Relaxed crystal structures

Zr3Cd2O (P4132), relaxed in r2SCAN:
{"group": "P4_132", "cell": {"a": 7.54}, "sites": [["Zr", "12d", 0.125, 0.2101, 0.4601], ["Cd", "8c", 0.0699, 0.0699, 0.0699], ["O", "4a", 0.375, 0.375, 0.375]]}
